Relaxed crystal structures

Cs2FeCl6 (Fm-3m), relaxed in r2SCAN+U+rVV10:
{"group": "Fm-3m", "cell": {"a": 10.059}, "sites": [["Cs", "8c", 0.25, 0.25, 0.25], ["Fe", "4a", 0, 0, 0], ["Cl", "24e", 0.2332, 0, 0]]}

MnFeCl6 (P31), relaxed in r2SCAN+U+rVV10:
{"group": "P3_1", "cell": {"a": 5.99, "c": 16.415}, "sites": [["Mn", "3a", 0.3474, 0.0043, 0], ["Fe", "3a", 0.3052, -0.0278, 0.501], ["Cl", "3a", 0.3713, 0.3656, 0.0875], ["Cl", "3a", 0.3317, 0.6399, 0.9177], ["Cl", "3a", 0.0296, 0.7056, 0.0858], ["Cl", "3a", 0.666, 0.3077, 0.915], ["Cl", "3a", 0.6831, 1.0205, 0.0797], ["Cl", "3a", 0.0215, -0.0075, 0.9168]]}

CuFeCl4 (Cmcm), relaxed in r2SCAN+U+rVV10:
{"group": "Cmcm", "cell": {"a": 6.993, "b": 10.301, "c": 7.125}, "sites": [["Fe", "4a", 0, 0, 0], ["Cu", "4c", 0, 0.3479, 0.25], ["Cl", "8f", 0, 0.2291, -0.0042], ["Cl", "8g", 0.2497, 0.5037, 0.25]]}

CuFeCl4 (C2221), relaxed in r2SCAN+U+rVV10:
{"group": "C222_1", "cell": {"a": 9.575, "b": 9.932, "c": 10.715}, "sites": [["Cu", "8c", 0.1217, 0.1215, 0.1245], ["Fe", "8c", 0.1304, 0.3705, 0.3739], ["Cl", "8c", 0.1164, 0.1246, 0.3759], ["Cl", "8c", 0.1219, 0.1149, 0.8728], ["Cl", "8c", 0.1233, 0.3606, 0.1335], ["Cl", "8c", 0.1369, 0.3789, 0.6162]]}

MnFeCl6 (P1), relaxed in r2SCAN+U+rVV10:
{"group": "P1", "cell": {"a": 6.018, "b": 6.02, "c": 6.692, "alpha": 63.6, "beta": 65.32, "gamma": 62.56}, "sites": [["Mn", "1a", 0, 0, 0], ["Fe", "1a", 0.3436, 0.3439, 0.0007], ["Cl", "1a", 0.1028, 0.3777, 0.7664], ["Cl", "1a", 0.2224, 0.9483, 0.236], ["Cl", "1a", 0.4038, 0.7353, 0.7513], ["Cl", "1a", 0.5743, 0.2416, 0.2472], ["Cl", "1a", 0.7428, 0.0913, 0.7747], ["Cl", "1a", 0.9429, 0.5955, 0.2251]]}

FeIrCl6 (Fdd2), relaxed in r2SCAN+U+rVV10:
{"group": "Fdd2", "cell": {"a": 6.978, "b": 9.901, "c": 20.789}, "sites": [["Fe", "8a", 0, 0, 0.5835], ["Ir", "8a", 0, 0, 0.4166], ["Cl", "16b", 0.2319, -0.0058, 0.4984], ["Cl", "16b", 0.0088, 0.2414, 0.5881], ["Cl", "16b", 0.0013, 0.7629, 0.413]]}

Fe3Cl8 (P3121), relaxed in r2SCAN+U+rVV10:
{"group": "P3_121", "cell": {"a": 7.048, "c": 17.423}, "sites": [["Fe", "3a", 0.3168, 0, "1/3"], ["Fe", "6c", 0.3347, 0.4969, 0.8316], ["Cl", "6c", 0.4969, 0.827, 0.4222], ["Cl", "6c", 0.5094, 0.3079, 0.4168], ["Cl", "6c", 0.005, 0.8126, 0.4169], ["Cl", "6c", 0.9936, 0.3297, 0.4262]]}

FeCl3 (Fddd), relaxed in r2SCAN+U:
{"group": "Fddd", "origin": 1, "cell": {"a": 7.206, "b": 10.079, "c": 21.238}, "sites": [["Fe", "16g", 0, 0, 0.5836], ["Cl", "16e", 0.7235, 0, 0], ["Cl", "32h", 0.004, 0.2375, 0.5903]]}

FeCl3 (Fddd), relaxed in r2SCAN+U+rVV10:
{"group": "Fddd", "origin": 1, "cell": {"a": 7.043, "b": 9.966, "c": 21.016}, "sites": [["Fe", "16g", 0, 0, 0.5835], ["Cl", "16e", 0.7307, 0, 0], ["Cl", "32h", 0.002, 0.2396, 0.5889]]}
